Relaxed structures from a DFT study of Ta at the Σ19 (116)[1-10] symmetric tilt grain boundary in bcc Mo

They can include metastable forms and reference structures, such as a clean host or a free molecule. Learned potentials proposed many of the starting structures, and made any amorphous part.

A slab (Mo107Ta), relaxed in r2SCAN with the first 14 atoms held:
108
Lattice="4.4559 6.867 0 -4.4559 6.867 0 0 0 39.98" pbc="T T F"
Mo -1.113 6.954 18.646
Mo 3.343 6.954 18.646
Mo 1.115 4.88 19.193
Mo 1.115 11.747 19.193
Mo -1.113 2.616 19.312
Mo -1.113 9.483 19.312
Mo 1.115 2.745 20.704
Mo -1.113 4.949 20.741
Mo 1.115 9.612 20.704
Mo -1.113 11.816 20.741
Mo -3.341 7.062 21.288
Mo 1.115 7.062 21.288
Mo -1.113 2.389 22.086
Mo -1.113 9.256 22.086
Mo -1.113 4.178 6.501
Mo -1.113 11.044 6.501
Mo 1.115 1.932 7
Mo 1.115 8.799 7
Mo -1.113 6.523 7.424
Mo 3.343 6.523 7.424
Mo 1.115 4.432 7.796
Mo 1.115 11.299 7.796
Mo -1.113 2.314 8.277
Mo -1.113 9.181 8.277
Mo -3.341 7.002 8.816
Mo 1.115 7.002 8.816
Mo -1.113 4.842 9.398
Mo -1.113 11.709 9.398
Mo 1.115 2.674 9.898
Mo 1.115 9.541 9.898
Mo -1.113 7.361 10.407
Mo 3.343 7.361 10.407
Mo -3.341 5.189 10.885
Mo 1.115 5.189 10.885
Mo -1.113 3.011 11.396
Mo -1.113 9.878 11.396
Mo -3.341 7.709 11.908
Mo 1.115 7.71 11.908
Mo -1.113 5.548 12.441
Mo 3.343 5.548 12.441
Mo 1.115 3.387 12.954
Mo 1.115 10.254 12.954
Mo -1.113 8.075 13.437
Mo 3.343 8.075 13.437
Mo -3.341 5.917 13.975
Mo 1.115 5.917 13.975
Mo -1.113 3.744 14.47
Mo -1.113 10.611 14.47
Mo -3.341 8.431 14.959
Mo 1.115 8.431 14.96
Mo -1.113 6.265 15.511
Mo 3.343 6.265 15.511
Mo 1.115 4.112 16.024
Mo 1.115 10.979 16.024
Mo -1.113 1.9 16.449
Mo -1.113 8.767 16.449
Mo -3.341 6.628 17.088
Mo 1.115 6.627 17.088
Mo -1.113 4.501 17.548
Mo -1.113 11.368 17.548
Mo 1.115 2.259 17.934
Mo 1.115 9.126 17.934
Mo 1.115 4.637 22.433
Mo 1.115 11.504 22.433
Mo -1.113 6.749 22.877
Mo 3.342 6.749 22.877
Mo 1.115 2.022 23.544
Mo 1.115 8.889 23.546
Mo -1.113 4.238 23.961
Mo -1.114 11.105 23.961
Mo -3.341 6.386 24.461
Mo 1.115 6.387 24.459
Mo -1.113 8.546 25.034
Mo 3.342 8.546 25.033
Mo 1.115 3.866 25.513
Mo 1.115 10.732 25.512
Mo -1.114 6.037 26.005
Mo 3.343 6.037 26.005
Mo -3.341 8.197 26.545
Mo 1.114 8.194 26.55
Mo -1.113 3.508 27.029
Mo -1.114 10.375 27.029
Mo -3.342 5.669 27.541
Mo 1.114 5.666 27.537
Mo -1.113 7.826 28.076
Mo 3.342 7.826 28.076
Mo 1.114 3.13 28.587
Mo 1.114 10 28.586
Mo -1.113 5.308 29.097
Mo 3.341 5.308 29.097
Mo -3.342 7.471 29.569
Mo 1.114 7.474 29.575
Mo -1.12 2.793 30.083
Mo -1.108 9.66 30.083
Mo 1.114 4.974 30.589
Mo 1.114 11.83 30.585
Mo -1.113 7.124 31.175
Mo 3.341 7.124 31.175
Ta 1.114 2.43 31.718
Mo 1.114 9.3 31.693
Mo -1.107 4.555 32.2
Mo -1.121 11.422 32.199
Mo -3.342 6.611 32.579
Mo 1.114 6.636 32.583
Mo -1.204 1.995 33.01
Mo -1.024 8.86 33.01
Mo 1.112 4.372 33.524
Mo 1.114 11.196 33.491

A slab (Mo107Ta), relaxed in r2SCAN with the first 14 atoms held:
108
Lattice="4.4559 6.867 0 -4.4559 6.867 0 0 0 39.98" pbc="T T F"
Mo -1.113 6.954 18.646
Mo 3.343 6.954 18.646
Mo 1.115 4.88 19.193
Mo 1.115 11.747 19.193
Mo -1.113 2.616 19.312
Mo -1.113 9.483 19.312
Mo 1.115 2.745 20.704
Mo -1.113 4.949 20.741
Mo 1.115 9.612 20.704
Mo -1.113 11.816 20.741
Mo -3.341 7.062 21.288
Mo 1.115 7.062 21.288
Mo -1.113 2.389 22.086
Mo -1.113 9.256 22.086
Mo -1.113 4.182 6.501
Mo -1.113 11.049 6.501
Mo 1.115 1.938 6.999
Mo 1.115 8.804 6.999
Mo -1.113 6.527 7.424
Mo 3.343 6.527 7.424
Mo 1.115 4.438 7.796
Mo 1.115 11.305 7.796
Mo -1.113 2.319 8.276
Mo -1.113 9.186 8.276
Mo -3.341 7.007 8.816
Mo 1.115 7.006 8.816
Mo -1.113 4.847 9.397
Mo -1.113 11.714 9.397
Mo 1.115 2.679 9.897
Mo 1.115 9.546 9.897
Mo -1.113 7.366 10.406
Mo 3.343 7.366 10.406
Mo -3.341 5.194 10.884
Mo 1.115 5.194 10.884
Mo -1.113 3.016 11.396
Mo -1.113 9.883 11.396
Mo -3.341 7.714 11.908
Mo 1.115 7.714 11.908
Mo -1.113 5.553 12.44
Mo 3.343 5.553 12.44
Mo 1.115 3.391 12.954
Mo 1.115 10.258 12.954
Mo -1.113 8.08 13.436
Mo 3.343 8.079 13.436
Mo -3.341 5.921 13.975
Mo 1.115 5.921 13.975
Mo -1.113 3.748 14.47
Mo -1.113 10.615 14.47
Mo -3.341 8.435 14.959
Mo 1.115 8.435 14.959
Mo -1.113 6.269 15.511
Mo 3.343 6.269 15.511
Mo 1.115 4.115 16.023
Mo 1.115 10.982 16.023
Mo -1.113 1.903 16.448
Mo -1.113 8.77 16.448
Mo -3.341 6.63 17.088
Mo 1.115 6.63 17.088
Mo -1.113 4.503 17.547
Mo -1.113 11.37 17.548
Mo 1.115 2.261 17.933
Mo 1.115 9.128 17.933
Mo 1.115 4.636 22.433
Mo 1.115 11.503 22.433
Mo -1.113 6.748 22.876
Mo 3.343 6.748 22.876
Mo 1.115 2.021 23.546
Mo 1.115 8.888 23.546
Mo -1.113 4.237 23.961
Mo -1.113 11.104 23.96
Mo -3.342 6.385 24.459
Mo 1.115 6.385 24.459
Mo -1.113 8.543 25.035
Mo 3.342 8.544 25.033
Mo 1.115 3.862 25.513
Mo 1.114 10.729 25.513
Mo -1.113 6.033 26.004
Mo 3.342 6.034 26.003
Mo -3.34 8.193 26.548
Mo 1.113 8.193 26.548
Mo -1.114 3.503 27.031
Mo -1.114 10.377 27.026
Mo -3.341 5.668 27.539
Mo 1.113 5.668 27.539
Mo -1.114 7.83 28.083
Mo 3.342 7.821 28.073
Mo 1.11 3.126 28.586
Mo 1.118 9.993 28.586
Mo -1.114 5.305 29.1
Mo 3.342 5.292 29.099
Mo -3.341 7.475 29.575
Mo 1.113 7.475 29.575
Mo -1.114 2.778 30.089
Mo -1.114 9.648 30.077
Mo 1.115 4.953 30.585
Mo 1.113 11.82 30.585
Mo 3.342 7.133 31.149
Mo -1.114 7.137 31.166
Mo 1.114 2.441 31.719
Mo 1.114 9.308 31.719
Mo -1.114 4.572 32.172
Ta -1.114 11.443 32.246
Mo -3.314 6.627 32.574
Mo 1.086 6.627 32.574
Mo -1.114 1.907 32.988
Mo -1.114 8.89 33
Mo 0.969 4.303 33.523
Mo 1.259 11.171 33.523

A slab (Mo107Ta), relaxed in r2SCAN with the first 14 atoms held:
108
Lattice="4.4559 6.867 0 -4.4559 6.867 0 0 0 39.98" pbc="T T F"
Mo -1.113 6.954 18.646
Mo 3.343 6.954 18.646
Mo 1.115 4.88 19.193
Mo 1.115 11.747 19.193
Mo -1.113 2.616 19.312
Mo -1.113 9.483 19.312
Mo 1.115 2.745 20.704
Mo -1.113 4.949 20.741
Mo 1.115 9.612 20.704
Mo -1.113 11.816 20.741
Mo -3.341 7.062 21.288
Mo 1.115 7.062 21.288
Mo -1.113 2.389 22.086
Mo -1.113 9.256 22.086
Mo -1.114 4.183 6.499
Mo -1.113 10.915 6.483
Mo 1.095 1.903 7.009
Mo 1.134 8.769 7.009
Ta 3.343 6.573 7.319
Mo -1.113 6.502 7.413
Mo 1.133 4.43 7.78
Mo 1.097 11.297 7.78
Mo -1.113 2.31 8.297
Mo -1.113 9.174 8.281
Mo -3.325 6.989 8.835
Mo 1.099 6.989 8.834
Mo -1.113 4.825 9.392
Mo -1.113 11.694 9.401
Mo 1.115 2.661 9.899
Mo 1.115 9.528 9.899
Mo -1.113 7.345 10.409
Mo 3.343 7.341 10.388
Mo -3.34 5.176 10.884
Mo 1.114 5.176 10.883
Mo -1.113 3.002 11.402
Mo -1.113 9.874 11.39
Mo -3.341 7.703 11.917
Mo 1.115 7.703 11.917
Mo -1.113 5.542 12.435
Mo 3.343 5.54 12.448
Mo 1.114 3.38 12.953
Mo 1.115 10.247 12.953
Mo -1.113 8.067 13.44
Mo 3.343 8.066 13.431
Mo -3.342 5.909 13.975
Mo 1.116 5.908 13.975
Mo -1.113 3.737 14.472
Mo -1.113 10.604 14.465
Mo -3.342 8.426 14.963
Mo 1.116 8.426 14.963
Mo -1.113 6.26 15.509
Mo 3.343 6.261 15.513
Mo 1.115 4.108 16.023
Mo 1.114 10.975 16.023
Mo -1.113 1.897 16.446
Mo -1.113 8.762 16.451
Mo -3.342 6.624 17.087
Mo 1.116 6.624 17.087
Mo -1.113 4.499 17.548
Mo -1.113 11.365 17.546
Mo 1.115 2.256 17.936
Mo 1.115 9.123 17.936
Mo 1.115 4.636 22.432
Mo 1.115 11.503 22.432
Mo -1.113 6.748 22.875
Mo 3.343 6.748 22.875
Mo 1.115 2.021 23.544
Mo 1.115 8.888 23.544
Mo -1.113 4.237 23.96
Mo -1.113 11.104 23.96
Mo -3.341 6.386 24.46
Mo 1.115 6.386 24.46
Mo -1.113 8.545 25.034
Mo 3.343 8.545 25.033
Mo 1.115 3.864 25.512
Mo 1.115 10.731 25.512
Mo -1.113 6.035 26.004
Mo 3.343 6.035 26.004
Mo -3.341 8.193 26.545
Mo 1.115 8.193 26.545
Mo -1.113 3.506 27.028
Mo -1.113 10.373 27.028
Mo -3.341 5.667 27.539
Mo 1.115 5.667 27.539
Mo -1.113 7.827 28.076
Mo 3.343 7.827 28.076
Mo 1.115 3.128 28.585
Mo 1.115 9.995 28.585
Mo -1.113 5.306 29.096
Mo 3.343 5.306 29.096
Mo -3.341 7.477 29.575
Mo 1.115 7.478 29.575
Mo -1.113 2.79 30.084
Mo -1.113 9.657 30.084
Mo 1.115 4.957 30.584
Mo 1.115 11.824 30.584
Mo -1.113 7.116 31.166
Mo 3.343 7.116 31.166
Mo 1.115 2.429 31.706
Mo 1.115 9.296 31.706
Mo -1.113 4.548 32.185
Mo -1.113 11.415 32.185
Mo -3.341 6.637 32.557
Mo 1.115 6.637 32.557
Mo -1.113 2.051 32.983
Mo -1.113 8.918 32.983
Mo 1.115 4.292 33.481
Mo 1.115 11.159 33.481

A slab (Mo107Ta), relaxed in r2SCAN with the first 14 atoms held:
108
Lattice="4.4559 6.867 0 -4.4559 6.867 0 0 0 39.98" pbc="T T F"
Mo -1.113 6.954 18.646
Mo 3.343 6.954 18.646
Mo 1.115 4.88 19.193
Mo 1.115 11.747 19.193
Mo -1.113 2.616 19.312
Mo -1.113 9.483 19.312
Mo 1.115 2.745 20.704
Mo -1.113 4.949 20.741
Mo 1.115 9.612 20.704
Mo -1.113 11.816 20.741
Mo -3.341 7.062 21.288
Mo 1.115 7.062 21.288
Mo -1.113 2.389 22.086
Mo -1.113 9.256 22.086
Mo -1.114 4.177 6.501
Mo -1.114 11.044 6.502
Mo 1.114 1.931 7
Mo 1.114 8.798 7
Mo -1.114 6.522 7.425
Mo 3.342 6.522 7.425
Mo 1.114 4.432 7.796
Mo 1.114 11.299 7.796
Mo -1.114 2.313 8.276
Mo -1.113 9.18 8.276
Mo -3.341 7.001 8.816
Mo 1.114 7.001 8.816
Mo -1.113 4.841 9.398
Mo -1.113 11.708 9.398
Mo 1.114 2.673 9.898
Mo 1.115 9.54 9.898
Mo -1.113 7.361 10.407
Mo 3.342 7.361 10.407
Mo -3.341 5.188 10.885
Mo 1.114 5.188 10.885
Mo -1.113 3.01 11.396
Mo -1.113 9.877 11.396
Mo -3.341 7.709 11.908
Mo 1.115 7.709 11.908
Mo -1.113 5.547 12.441
Mo 3.342 5.548 12.441
Mo 1.115 3.386 12.954
Mo 1.115 10.253 12.954
Mo -1.113 8.075 13.437
Mo 3.343 8.075 13.437
Mo -3.341 5.916 13.975
Mo 1.115 5.917 13.975
Mo -1.113 3.743 14.47
Mo -1.113 10.61 14.47
Mo -3.341 8.43 14.959
Mo 1.115 8.43 14.959
Mo -1.113 6.265 15.511
Mo 3.343 6.265 15.511
Mo 1.115 4.111 16.024
Mo 1.115 10.978 16.024
Mo -1.113 1.9 16.449
Mo -1.113 8.767 16.448
Mo -3.341 6.627 17.088
Mo 1.115 6.627 17.088
Mo -1.113 4.501 17.548
Mo -1.113 11.368 17.548
Mo 1.115 2.259 17.934
Mo 1.115 9.126 17.934
Mo 1.115 4.636 22.431
Mo 1.116 11.503 22.431
Mo -1.113 6.749 22.876
Mo 3.343 6.748 22.875
Mo 1.115 2.021 23.544
Mo 1.115 8.887 23.544
Mo -1.113 4.236 23.959
Mo -1.113 11.103 23.963
Mo -3.341 6.386 24.461
Mo 1.115 6.386 24.461
Mo -1.113 8.546 25.032
Mo 3.343 8.545 25.035
Mo 1.117 3.864 25.51
Mo 1.113 10.731 25.51
Mo -1.113 6.034 26.006
Mo 3.343 6.034 26.003
Mo -3.34 8.191 26.544
Mo 1.114 8.191 26.544
Mo -1.113 3.504 27.027
Mo -1.113 10.368 27.035
Mo -3.342 5.665 27.542
Mo 1.116 5.665 27.542
Mo -1.113 7.826 28.068
Mo 3.343 7.823 28.081
Mo 1.117 3.129 28.58
Mo 1.113 9.996 28.58
Mo -1.113 5.309 29.097
Mo 3.343 5.305 29.088
Mo -3.347 7.475 29.573
Mo 1.12 7.476 29.573
Mo -1.113 2.794 30.085
Mo -1.113 9.645 30.108
Mo 1.114 4.954 30.586
Mo 1.115 11.821 30.586
Mo -1.113 7.107 31.154
Mo 3.343 7.103 31.175
Mo 1.097 2.423 31.684
Mo 1.133 9.29 31.684
Mo -1.113 4.548 32.196
Mo -1.113 11.432 32.172
Mo -3.339 6.64 32.558
Mo 1.113 6.641 32.558
Mo -1.113 2.09 32.992
Ta -1.112 8.909 33.09
Mo 1.129 4.269 33.478
Mo 1.101 11.136 33.478
